Relaxed structures from a DFT study of interstitial H in amorphous InGaZnO4 (cooled at 270 K/ps)

They can include metastable forms and reference structures, such as a clean host or a free molecule. Learned potentials proposed many of the starting structures, and made any amorphous part.

A periodic cell (24 Ga, 24 In, 96 O and 24 Zn atoms), relaxed in r2SCAN:
168
Lattice="12.9055 0 0 0 12.9055 0 0 0 12.9055" pbc="T T T"
O 6.134 9.649 0.114
In 10.221 7.682 0.29
O 0.545 0.926 0.435
Ga 4.086 2.84 0.418
O 2.943 9.868 0.607
In 3.737 6.307 0.795
Zn 1.392 11.308 0.775
O 10.684 5.652 0.906
In 0.433 6.917 0.857
O 12.635 10.455 0.882
O 5.454 12.4 0.994
O 1.141 4.949 1.138
O 9.298 11.284 1.079
O 8.052 3.982 1.217
In 9.544 0.463 1.29
O 8.542 8.565 1.328
O 10.624 2.379 1.486
O 5.528 2.707 1.646
Zn 9.853 4.187 1.792
O 11.699 7.883 1.922
Ga 1.426 1.25 2.012
O 3.001 2.321 2.006
In 6.557 8.637 1.968
O 4.631 7.816 2.097
Ga 3.157 8.987 2.201
O 1.883 7.653 2.255
O 1.939 12.421 2.284
Ga 6.873 3.643 2.487
O 3.782 5.227 2.591
Zn 12.258 9.663 2.585
Zn 9.099 10.069 2.649
Zn 6.464 11.993 2.639
O 8.049 0.226 2.841
O 11.151 0.146 2.922
In 1.988 4.164 2.901
O 0.58 2.521 3.045
Zn 10.727 6.747 3.178
In 4.703 1.795 3.313
O 7.15 10.25 3.252
In 11.524 2.127 3.513
O 6.557 5.12 3.56
O 9.541 5.184 3.566
O 3.679 10.016 3.592
O 10.697 10.222 3.842
In 4.74 6.479 3.941
O 4.948 12.718 3.85
O 6.864 2.499 4.027
O 6.585 7.607 3.969
O 0.687 9.425 4.01
In 2.933 11.884 3.972
Ga 8.027 6.275 4.176
In 1.303 7.409 4.236
O 9.245 7.735 4.199
O 9.604 2.301 4.338
Ga 8.167 1.124 4.428
Ga 11.021 11.983 4.374
O 1.628 5.356 4.587
O 12.127 7.166 4.655
O 4.246 3.083 4.828
O 2.388 0.74 4.918
O 3.272 7.746 5.113
O 11.741 4.162 5.224
O 12.745 11.957 5.185
In 6.943 9.226 5.268
In 6.108 3.969 5.476
In 9.629 4.017 5.478
Ga 3.622 9.501 5.542
In 10.438 8.712 5.602
Ga 0.477 10.269 5.611
O 9.935 12.781 5.643
O 12.533 1.78 5.738
Zn 5.529 12.245 5.686
O 5.24 10.35 5.846
O 7.255 0.323 5.898
Ga 0.857 0.424 5.864
O 7.976 5.32 5.865
O 4.8 5.581 5.884
Ga 11.973 5.866 5.906
O 2.274 10.743 5.877
Zn 3.373 1.98 6.117
Zn 2.79 5.08 6.127
O 8.705 9.918 6.07
Ga 0.228 3.391 6.555
O 12.067 9.563 6.699
Zn 10.817 1.225 6.832
O 10.52 6.668 6.797
O 2.177 3.309 6.884
O 6.499 7.931 6.948
In 8.708 11.764 7.028
O 4.64 0.556 7.067
O 0.291 5.218 7.113
O 6.483 2.936 7.211
O 9.884 2.876 7.187
Zn 8.509 6.336 7.471
O 1.563 0.49 7.59
In 4.781 6.939 7.579
Ga 6.456 1.151 7.665
O 3.033 5.903 7.946
O 3.458 8.697 7.886
Ga 3.273 0.19 8.324
O 11.743 0.329 8.258
O 12.695 3.013 8.406
O 7.225 12.507 8.357
Zn 11.434 10.159 8.512
Zn 11.24 6.915 8.584
Zn 2.026 7.539 8.573
O 8.642 7.858 8.609
O 9.813 11.182 8.639
Ga 6.959 8.521 8.742
Ga 0.291 1.279 8.78
Zn 3.006 3.983 8.756
O 5.962 10.183 8.827
O 8.367 4.885 8.891
Zn 6.718 3.808 8.977
Ga 0.236 4.964 9.028
O 0.383 6.885 9.115
Ga 4.134 9.905 9.111
O 3.095 11.443 9.09
In 10.126 3.38 9.175
O 3.409 1.663 9.368
O 5.691 7.351 9.538
O 11.187 8.531 9.51
O 6.543 1.802 9.578
O 4.777 4.038 9.649
O 11.328 5.125 9.561
O 9.677 1.455 9.768
Ga 6.813 11.483 9.878
O 1.652 4.453 10.052
In 10.662 12.546 10.053
O 12.159 11.054 10.193
O 0.837 0.536 10.346
Ga 4.851 2.242 10.28
Zn 9.439 8.474 10.336
In 1.278 11.276 10.278
O 1.505 9.195 10.353
Zn 8.095 0.975 10.63
Zn 12.755 8.184 10.592
Ga 8.398 5.376 10.713
O 7.418 9.088 10.751
O 4.272 9.45 10.959
O 8.265 11.846 10.967
O 6.905 4.458 11.222
Zn 5.136 5.258 11.199
O 5.603 12.216 11.154
O 9.502 3.9 11.267
Ga 5.801 8.322 11.344
O 9.351 6.736 11.404
In 11.178 5.103 11.817
Zn 2.627 8.655 11.811
Ga 1.719 0.845 11.906
O 12.471 3.474 11.927
O 10.107 9.473 12.032
O 2.405 11.998 12.043
O 5.194 1.974 12.054
In 1.573 4.187 12.095
O 12.14 7.062 12.053
O 2.621 2.356 12.168
O 10.823 0.12 12.3
O 5.269 6.868 12.291
Zn 7.898 3.215 12.397
O 2.171 6.971 12.482
In 8.188 10.261 12.473
In 4.459 11.036 12.542
Ga 6.187 0.507 12.569
O 7.883 1.244 12.631
O 3.812 4.529 12.591
Zn 11.789 1.86 12.779
Zn 11.132 11.082 12.783

A periodic cell (24 Ga, 1 H, 24 In, 96 O and 24 Zn atoms, charge -1), relaxed in r2SCAN:
169
Lattice="12.9055 0 0 0 12.9055 0 0 0 12.9055" pbc="T T T"
Zn 11.779 1.975 0.032
O 6.102 9.674 0.112
Ga 4.067 2.839 0.335
In 10.219 7.681 0.29
O 0.535 0.941 0.403
O 2.975 9.889 0.592
Zn 1.396 11.306 0.707
In 3.692 6.301 0.779
In 0.454 6.934 0.833
O 10.659 5.673 0.944
O 12.627 10.521 0.913
O 5.473 12.466 0.923
O 1.195 4.973 1.116
O 9.303 11.251 1.113
O 8.021 4.077 1.152
O 8.492 8.539 1.29
In 9.659 0.41 1.564
O 5.513 2.745 1.572
O 10.665 2.466 1.685
Zn 9.803 4.192 1.811
O 3.014 2.306 1.935
O 11.723 7.899 1.877
Ga 1.435 1.237 1.981
In 6.526 8.648 1.969
O 4.627 7.805 2.084
O 1.929 7.64 2.221
Ga 3.173 9.01 2.193
O 1.98 12.414 2.228
Ga 6.841 3.696 2.412
O 3.806 5.222 2.574
Zn 12.25 9.681 2.555
Zn 9.087 10.031 2.647
Zn 6.471 11.995 2.569
O 8.069 0.183 2.921
In 2.029 4.148 2.88
O 11.242 0.214 3.047
O 0.628 2.532 3.018
Zn 10.732 6.662 3.061
In 4.709 1.782 3.228
O 7.129 10.253 3.239
O 6.536 5.148 3.527
In 11.575 2.241 3.641
O 9.504 5.142 3.592
O 3.725 9.988 3.606
O 10.704 10.23 3.82
O 4.967 12.715 3.796
O 6.849 2.523 3.933
In 4.712 6.512 3.932
O 0.728 9.424 3.928
In 2.957 11.847 3.927
O 6.566 7.621 3.991
O 9.25 7.73 4.04
Ga 8.018 6.285 4.142
In 1.295 7.407 4.189
Ga 8.111 1.175 4.446
Ga 11.053 11.963 4.417
O 9.604 2.259 4.495
O 12.112 7.088 4.526
O 1.637 5.362 4.551
O 4.232 3.059 4.755
O 2.395 0.708 4.856
O 3.245 7.752 5.126
O 11.698 4.128 5.196
O 12.763 11.914 5.224
In 6.906 9.24 5.277
In 6.063 3.983 5.4
In 9.56 4.03 5.548
In 10.427 8.656 5.47
Ga 0.517 10.221 5.554
Zn 5.52 12.272 5.644
O 12.609 1.805 5.682
Ga 3.62 9.481 5.684
O 9.986 12.732 5.694
Ga 0.883 0.39 5.848
O 7.95 5.382 5.849
Ga 11.949 5.857 5.839
O 7.251 0.311 5.871
O 4.787 5.601 5.881
O 5.239 10.377 5.881
O 2.277 10.745 5.859
O 8.716 9.87 6.009
Zn 3.34 1.983 6.064
Zn 2.761 5.193 6.133
Ga 0.278 3.424 6.508
O 12.12 9.334 6.495
Zn 10.836 1.278 6.729
O 10.507 6.661 6.743
O 2.216 3.383 6.843
O 4.691 0.593 7.036
O 6.665 2.953 7.047
O 0.29 5.252 7.036
O 6.559 7.949 6.999
In 8.752 11.69 7
O 9.921 2.884 7.247
O 1.704 0.608 7.5
Zn 8.46 6.391 7.458
Ga 6.521 1.181 7.612
In 4.822 6.961 7.598
O 3.55 8.808 7.81
O 3.018 6.02 7.949
O 11.952 0.394 8.033
Ga 3.357 0.232 8.321
Zn 11.715 10.045 8.292
O 7.391 12.559 8.32
O 12.755 3.068 8.356
H 0.32 10.838 8.409
Zn 11.218 6.956 8.543
O 10.071 11.073 8.457
Zn 2.052 7.674 8.611
O 8.702 7.873 8.637
Ga 0.449 1.375 8.695
Zn 2.998 4.062 8.726
Ga 7.017 8.545 8.837
Zn 6.74 3.79 8.862
O 8.354 4.905 8.853
O 6.104 10.256 8.897
Ga 0.231 5.009 8.973
O 0.382 6.91 9.029
Ga 4.257 9.993 9.083
O 3.187 11.494 9.082
In 10.15 3.327 9.232
O 3.362 1.738 9.332
O 6.445 1.857 9.399
O 11.327 5.135 9.526
O 5.68 7.388 9.54
O 11.278 8.601 9.477
O 4.783 4.127 9.562
In 10.967 12.481 9.679
O 9.938 1.351 9.882
Ga 6.914 11.69 9.874
O 1.631 4.489 10.025
In 1.183 11.217 10.102
O 0.838 0.531 10.243
Ga 4.849 2.309 10.183
Zn 9.534 8.493 10.34
O 1.548 9.132 10.29
Zn 12.804 8.106 10.58
Ga 8.389 5.382 10.667
O 7.467 8.949 10.82
O 4.303 9.499 10.929
O 12.11 11.28 10.877
O 8.336 11.752 11.039
Zn 5.113 5.311 11.139
O 5.628 12.293 11.098
O 9.476 3.872 11.232
O 6.883 4.527 11.212
Zn 9.094 0.658 11.438
O 9.436 6.679 11.365
Ga 5.795 8.353 11.392
Ga 1.677 0.805 11.843
In 11.135 5.129 11.801
Zn 2.666 8.703 11.797
O 5.213 2.05 11.962
O 12.44 3.521 11.967
O 12.154 7.033 12.036
O 10.115 9.422 12.037
O 2.378 11.969 11.958
O 2.59 2.327 12.112
In 1.559 4.175 12.066
O 5.21 6.886 12.28
Zn 7.794 3.232 12.353
O 2.164 7.019 12.446
Ga 6.212 0.575 12.47
O 3.774 4.537 12.532
In 8.206 10.198 12.512
In 4.455 11.102 12.49
O 10.669 0.349 12.613
Zn 11.22 11.114 12.634
O 7.859 1.313 12.756

A periodic cell (24 Ga, 1 H, 24 In, 96 O and 24 Zn atoms, charge -1), relaxed in HSE06:
169
Lattice="12.9055 0 0 0 12.9055 0 0 0 12.9055" pbc="T T T"
Zn 11.763 1.986 0.043
O 6.12 9.666 0.117
Ga 4.065 2.844 0.341
In 10.216 7.671 0.292
O 0.531 0.967 0.388
O 2.975 9.917 0.592
Zn 1.387 11.332 0.703
In 3.728 6.3 0.765
In 0.467 6.935 0.823
O 10.634 5.675 0.932
O 12.621 10.54 0.924
O 5.48 12.447 0.906
O 1.177 4.977 1.102
O 9.271 11.254 1.108
O 8.014 4.062 1.161
O 8.503 8.524 1.306
In 9.668 0.395 1.582
O 5.498 2.761 1.591
O 10.657 2.466 1.709
Zn 9.795 4.198 1.814
O 11.732 7.881 1.866
Ga 1.423 1.283 1.958
O 3.007 2.338 1.952
In 6.541 8.655 1.964
O 4.639 7.82 2.082
O 1.912 7.656 2.222
Ga 3.169 8.996 2.155
O 1.953 12.461 2.215
Ga 6.838 3.7 2.42
O 3.794 5.247 2.565
Zn 12.257 9.663 2.553
Zn 9.084 10.037 2.639
Zn 6.476 12.004 2.56
O 8.068 0.205 2.917
In 2.008 4.179 2.855
O 0.609 2.564 2.999
O 11.228 0.215 3.068
Zn 10.742 6.667 3.076
In 4.7 1.827 3.248
O 7.125 10.251 3.234
O 6.544 5.148 3.539
O 3.701 10.061 3.515
In 11.573 2.235 3.64
O 9.508 5.14 3.599
O 10.704 10.234 3.821
O 4.953 12.755 3.786
O 6.855 2.542 3.942
In 4.739 6.504 3.915
O 0.728 9.403 3.941
In 2.945 11.924 3.884
O 6.587 7.619 3.978
O 9.269 7.717 4.079
Ga 8.034 6.279 4.154
In 1.3 7.396 4.179
Ga 8.104 1.188 4.443
Ga 11.057 11.958 4.432
O 9.613 2.249 4.521
O 1.658 5.366 4.541
O 12.134 7.074 4.533
O 4.259 3.062 4.799
O 2.377 0.738 4.854
O 3.276 7.781 5.051
O 11.694 4.137 5.209
O 12.776 11.92 5.219
In 6.926 9.22 5.279
In 6.08 3.995 5.419
Ga 3.647 9.539 5.413
In 9.574 4.022 5.55
In 10.436 8.671 5.478
Ga 0.534 10.231 5.545
Zn 5.526 12.275 5.63
O 12.612 1.82 5.674
O 9.997 12.717 5.713
O 5.25 10.366 5.803
O 2.308 10.753 5.791
O 7.252 0.317 5.864
Ga 0.876 0.404 5.851
O 7.974 5.37 5.854
O 4.81 5.624 5.862
Ga 11.948 5.86 5.851
O 8.718 9.872 6.009
Zn 3.343 1.97 6.084
Zn 2.809 5.141 6.101
Ga 0.282 3.431 6.516
O 12.126 9.359 6.484
Zn 10.839 1.291 6.719
O 2.211 3.374 6.837
O 10.523 6.68 6.754
O 4.689 0.571 7.041
O 6.524 7.971 6.997
In 8.754 11.685 7
O 6.652 2.945 7.054
O 0.277 5.252 7.052
O 9.938 2.901 7.258
O 1.719 0.599 7.492
Zn 8.496 6.366 7.477
Ga 6.511 1.169 7.61
In 4.796 6.995 7.593
O 3.037 5.974 7.914
O 11.972 0.414 8.018
O 3.509 8.732 7.951
Ga 3.359 0.199 8.33
Zn 11.705 10.04 8.294
O 7.368 12.527 8.3
O 12.787 3.063 8.358
H 0.324 10.855 8.421
O 10.08 11.099 8.445
Zn 11.246 6.937 8.555
Zn 2.045 7.611 8.607
O 8.678 7.87 8.631
Ga 0.476 1.374 8.687
Zn 3.004 4.082 8.736
Ga 6.995 8.53 8.834
Zn 6.737 3.77 8.876
O 8.361 4.883 8.864
O 6.072 10.233 8.915
Ga 0.228 4.985 8.986
O 0.388 6.89 9.065
Ga 4.226 9.963 9.121
O 3.171 11.473 9.095
In 10.137 3.321 9.242
O 3.367 1.696 9.345
O 6.435 1.833 9.395
O 11.329 5.111 9.533
O 5.686 7.359 9.544
O 11.265 8.591 9.471
O 4.784 4.097 9.577
In 10.98 12.506 9.643
O 9.944 1.349 9.893
Ga 6.893 11.671 9.866
O 1.633 4.49 10.041
In 1.162 11.229 10.12
O 0.846 0.538 10.239
Ga 4.845 2.285 10.185
Zn 9.52 8.477 10.338
O 1.484 9.183 10.388
Zn 12.781 8.119 10.594
Ga 8.399 5.369 10.671
O 7.463 8.939 10.823
O 12.085 11.326 10.869
O 4.306 9.484 10.965
O 8.306 11.732 11.035
Zn 5.13 5.293 11.145
O 5.613 12.281 11.09
O 9.487 3.871 11.236
O 6.897 4.513 11.204
Zn 9.094 0.618 11.443
O 9.438 6.669 11.363
Ga 5.8 8.337 11.39
Ga 1.678 0.812 11.836
In 11.134 5.132 11.807
Zn 2.646 8.731 11.823
O 5.186 2.032 11.969
O 12.435 3.537 11.981
O 12.158 7.019 12.047
O 10.107 9.406 12.048
O 2.374 11.985 11.963
O 2.577 2.333 12.137
In 1.55 4.163 12.07
O 5.247 6.87 12.293
Zn 7.805 3.226 12.358
Ga 6.201 0.563 12.454
O 3.772 4.536 12.536
O 2.194 7.035 12.48
In 8.206 10.188 12.505
In 4.467 11.093 12.489
O 10.65 0.357 12.641
Zn 11.221 11.109 12.626
O 7.838 1.309 12.721

A periodic cell (24 Ga, 24 In, 96 O and 24 Zn atoms), relaxed in r2SCAN:
168
Lattice="12.9055 0 0 0 12.9055 0 0 0 12.9055" pbc="T T T"
Zn 11.769 1.933 0.016
O 6.086 9.65 0.124
In 10.211 7.684 0.315
O 0.533 0.938 0.42
Ga 4.065 2.853 0.379
O 2.954 9.899 0.603
In 3.678 6.316 0.803
In 0.436 6.951 0.84
O 12.633 10.501 0.846
Zn 1.401 11.323 0.769
O 5.479 12.454 0.947
O 10.658 5.667 0.982
O 1.167 4.993 1.135
O 9.206 11.252 1.147
O 8.003 4.067 1.158
O 8.483 8.535 1.293
In 9.642 0.379 1.532
O 10.63 2.421 1.64
O 5.499 2.746 1.616
Zn 9.787 4.167 1.813
O 11.712 7.906 1.894
Ga 1.416 1.252 2.006
O 2.992 2.319 1.971
In 6.523 8.638 1.986
O 4.612 7.818 2.104
O 1.905 7.66 2.23
Ga 3.16 9.019 2.204
O 1.945 12.427 2.276
Ga 6.837 3.696 2.434
Zn 12.239 9.7 2.525
O 3.771 5.237 2.601
Zn 6.478 11.997 2.59
Zn 9.063 10.024 2.665
O 8.06 0.198 2.921
In 1.993 4.163 2.895
O 11.225 0.194 3.026
O 0.589 2.545 3.026
Zn 10.727 6.637 3.062
In 4.688 1.799 3.273
O 7.11 10.246 3.265
O 6.526 5.149 3.542
In 11.544 2.217 3.624
O 9.497 5.121 3.599
O 3.678 10.001 3.628
O 10.702 10.228 3.815
O 4.955 12.725 3.816
In 4.71 6.512 3.946
O 6.841 2.535 3.966
O 6.564 7.617 4.002
O 9.245 7.717 4.028
O 0.671 9.42 3.956
In 2.949 11.872 3.96
Ga 8.014 6.273 4.148
In 1.28 7.411 4.198
Ga 8.101 1.185 4.44
Ga 11.041 11.965 4.414
O 9.601 2.259 4.489
O 1.595 5.364 4.577
O 12.089 7.116 4.57
O 4.225 3.073 4.805
O 2.386 0.73 4.882
O 3.229 7.751 5.13
O 11.688 4.136 5.222
O 12.761 11.934 5.205
In 6.899 9.236 5.29
In 6.067 3.991 5.433
In 10.443 8.649 5.43
In 9.559 4.016 5.564
Ga 0.489 10.244 5.565
O 12.591 1.807 5.699
Ga 3.601 9.486 5.661
Zn 5.503 12.273 5.662
O 9.993 12.729 5.705
O 7.241 0.312 5.868
Ga 0.871 0.403 5.865
O 7.951 5.375 5.863
O 4.781 5.605 5.893
Ga 11.936 5.858 5.866
O 5.22 10.375 5.891
O 2.251 10.74 5.893
O 8.723 9.872 6.014
Zn 3.33 1.988 6.104
Zn 2.769 5.159 6.118
Ga 0.252 3.419 6.538
O 12.074 9.436 6.579
Zn 10.854 1.252 6.755
O 10.498 6.681 6.763
O 2.195 3.377 6.88
In 8.649 11.737 6.937
O 6.537 7.953 7.005
O 4.667 0.589 7.062
O 6.636 2.96 7.094
O 0.255 5.239 7.084
O 9.919 2.852 7.259
O 1.701 0.584 7.524
Zn 8.442 6.395 7.471
In 4.803 6.962 7.6
Ga 6.476 1.198 7.656
O 3.508 8.781 7.831
O 3.002 6.004 7.936
O 12.005 0.3 8.016
Zn 11.188 9.862 8.234
Ga 3.347 0.198 8.344
O 7.308 12.555 8.317
O 12.732 3.03 8.386
O 9.883 11.16 8.496
Zn 11.184 6.879 8.582
Zn 2.019 7.636 8.567
O 8.677 7.894 8.634
Ga 0.454 1.348 8.72
Zn 2.983 4.105 8.738
Ga 6.986 8.553 8.835
Zn 6.716 3.785 8.923
O 8.35 4.903 8.873
O 6.053 10.25 8.918
Ga 0.217 4.997 9.007
O 0.366 6.912 9.065
Ga 4.214 9.955 9.103
O 3.101 11.446 9.083
In 10.128 3.324 9.241
O 3.325 1.63 9.443
O 6.413 1.852 9.446
O 5.653 7.397 9.546
O 11.194 8.521 9.526
O 4.736 4.095 9.601
O 11.317 5.113 9.562
In 10.963 12.488 9.662
O 9.949 1.346 9.89
Ga 6.874 11.688 9.882
O 1.617 4.484 10.049
Ga 4.81 2.282 10.231
O 0.785 0.521 10.306
O 1.501 9.185 10.293
In 1.289 11.263 10.312
Zn 9.446 8.422 10.403
Zn 12.775 8.131 10.59
O 12.141 11.122 10.637
Ga 8.374 5.354 10.695
O 7.448 8.941 10.834
O 4.27 9.49 10.953
O 8.293 11.743 11.046
O 5.597 12.288 11.119
O 6.861 4.491 11.202
Zn 5.091 5.285 11.174
O 9.466 3.855 11.253
Zn 9.08 0.624 11.425
O 9.401 6.654 11.418
Ga 5.777 8.337 11.401
In 11.123 5.109 11.843
Zn 2.646 8.687 11.79
Ga 1.687 0.864 11.87
O 5.209 2.049 12.011
O 12.435 3.506 11.986
O 12.126 7.038 12.046
O 10.11 9.437 12.048
O 2.405 12.027 12.026
O 2.59 2.371 12.142
In 1.546 4.205 12.094
O 5.197 6.875 12.294
Zn 7.775 3.208 12.368
O 2.145 7.016 12.45
Ga 6.208 0.564 12.491
In 8.184 10.201 12.527
In 4.476 11.083 12.533
Zn 11.256 11.074 12.522
O 10.703 0.236 12.551
O 3.767 4.549 12.575
O 7.873 1.287 12.764

A periodic cell (24 Ga, 1 H, 24 In, 96 O and 24 Zn atoms, charge +1), relaxed in r2SCAN:
169
Lattice="12.9055 0 0 0 12.9055 0 0 0 12.9055" pbc="T T T"
O 6.07 9.571 0.114
In 10.195 7.671 0.355
Ga 4.064 2.858 0.518
O 2.912 9.902 0.568
O 0.126 0.692 0.673
Zn 1.453 11.396 0.684
In 3.64 6.259 0.768
In 0.421 6.928 0.832
O 12.634 10.649 0.847
O 10.681 5.662 1.022
O 5.482 12.372 0.975
O 8.032 4.112 1.124
O 1.171 4.982 1.136
O 8.969 11.273 1.203
H 12.503 0.116 1.257
O 8.468 8.514 1.297
In 9.539 0.367 1.515
O 10.556 2.376 1.595
O 5.604 2.696 1.603
Ga 1.552 1.396 1.683
Zn 9.81 4.149 1.825
O 11.727 7.926 1.895
In 6.508 8.624 2
O 3.107 2.419 2.127
O 4.587 7.809 2.072
O 2.149 12.584 2.055
O 1.888 7.642 2.219
Ga 3.133 9.003 2.154
Ga 6.901 3.711 2.427
Zn 12.261 9.726 2.478
O 3.784 5.208 2.56
Zn 6.501 11.968 2.611
Zn 9.041 9.983 2.678
O 11.215 0.112 2.932
O 0.613 2.551 2.854
In 1.979 4.181 2.931
O 8.015 0.25 2.951
Zn 10.763 6.63 3.079
In 4.815 1.842 3.348
O 7.09 10.218 3.294
In 11.608 2.127 3.499
O 6.533 5.17 3.491
O 3.667 10.101 3.499
O 9.517 5.108 3.591
O 10.702 10.209 3.784
In 2.942 12.001 3.827
In 4.707 6.5 3.903
O 0.691 9.448 3.914
O 4.978 12.752 3.855
O 6.932 2.594 4.005
O 6.555 7.608 4.006
O 9.254 7.707 3.999
Ga 8.023 6.269 4.107
In 1.276 7.428 4.197
Ga 11.031 11.943 4.378
Ga 8.17 1.194 4.483
O 9.707 2.242 4.466
O 1.637 5.387 4.599
O 12.104 7.129 4.599
O 2.385 0.749 4.919
O 4.287 3.09 4.88
O 3.254 7.807 5.048
O 12.751 11.963 5.179
O 11.73 4.214 5.305
In 6.906 9.208 5.296
In 10.46 8.649 5.409
Ga 3.614 9.575 5.391
In 6.119 4.031 5.463
In 9.618 4.027 5.519
Ga 0.516 10.276 5.525
O 9.933 12.729 5.623
O 12.588 1.833 5.652
Zn 5.484 12.273 5.694
O 7.947 5.338 5.814
O 2.283 10.787 5.815
O 7.22 0.348 5.893
Ga 0.86 0.428 5.872
O 4.811 5.653 5.868
O 5.226 10.355 5.871
Ga 11.949 5.934 5.968
O 8.729 9.846 5.984
Zn 3.318 2.01 6.118
Zn 2.822 5.126 6.113
O 12.111 9.455 6.541
Ga 0.212 3.463 6.551
Zn 10.828 1.277 6.654
O 10.441 6.725 6.739
O 2.16 3.378 6.907
In 8.629 11.709 6.891
O 6.647 7.894 7.046
O 4.633 0.601 7.155
O 9.824 2.823 7.222
O 6.556 2.958 7.15
O 0.274 5.292 7.167
Zn 8.277 6.416 7.403
O 1.67 0.637 7.569
In 4.832 6.987 7.594
Ga 6.492 1.181 7.668
O 3.065 5.955 7.922
O 11.922 0.281 7.965
O 3.521 8.689 7.96
Zn 11.255 9.8 8.224
Ga 3.289 0.117 8.344
O 7.31 12.521 8.307
O 12.585 3.017 8.362
O 9.857 11.039 8.409
Zn 2.091 7.582 8.63
Ga 0.32 1.338 8.721
Zn 10.736 6.817 8.667
O 8.726 7.781 8.716
Zn 2.932 4.187 8.752
O 8.341 4.923 8.842
Zn 6.75 3.759 8.941
Ga 7.031 8.503 8.912
O 6.057 10.193 8.928
Ga 0.189 5.023 9.066
Ga 4.205 9.924 9.138
O 3.041 11.377 9.068
In 10.146 3.309 9.193
O 0.582 6.822 9.315
O 6.464 1.807 9.496
O 11.215 8.451 9.511
O 4.662 3.982 9.614
O 11.271 5.138 9.565
O 5.719 7.295 9.572
In 10.794 12.447 9.565
O 3.372 1.3 9.81
O 9.916 1.353 9.897
Ga 6.883 11.639 9.868
O 1.527 4.2 10.065
O 0.796 0.562 10.307
Ga 4.896 2.249 10.267
In 1.194 11.279 10.326
O 1.411 9.249 10.408
Zn 9.486 8.464 10.47
Zn 12.767 8.078 10.605
O 12.042 11.157 10.554
Ga 8.341 5.359 10.663
O 7.451 8.899 10.853
O 4.274 9.423 10.968
O 8.357 11.674 10.966
O 6.833 4.417 11.134
Zn 5.064 5.231 11.141
O 5.646 12.23 11.143
O 9.443 3.855 11.216
Ga 2.307 0.897 11.331
Zn 8.994 0.598 11.393
O 9.364 6.64 11.442
Ga 5.768 8.266 11.422
Zn 2.605 8.684 11.797
In 11.067 5.114 11.861
O 2.501 12.046 11.929
O 12.347 3.479 11.998
O 4.914 1.863 12.068
In 1.462 4.1 12.138
O 12.073 7.025 12.073
O 10.111 9.451 12.099
O 5.178 6.777 12.286
Zn 7.841 3.22 12.356
O 2.131 6.993 12.435
Zn 11.273 11.08 12.437
O 10.581 0.183 12.538
Ga 6.143 0.534 12.543
O 3.669 4.419 12.517
In 8.152 10.193 12.53
In 4.492 11.021 12.53
O 7.79 1.299 12.716
O 2.216 2.109 12.689
Zn 11.636 1.894 12.799
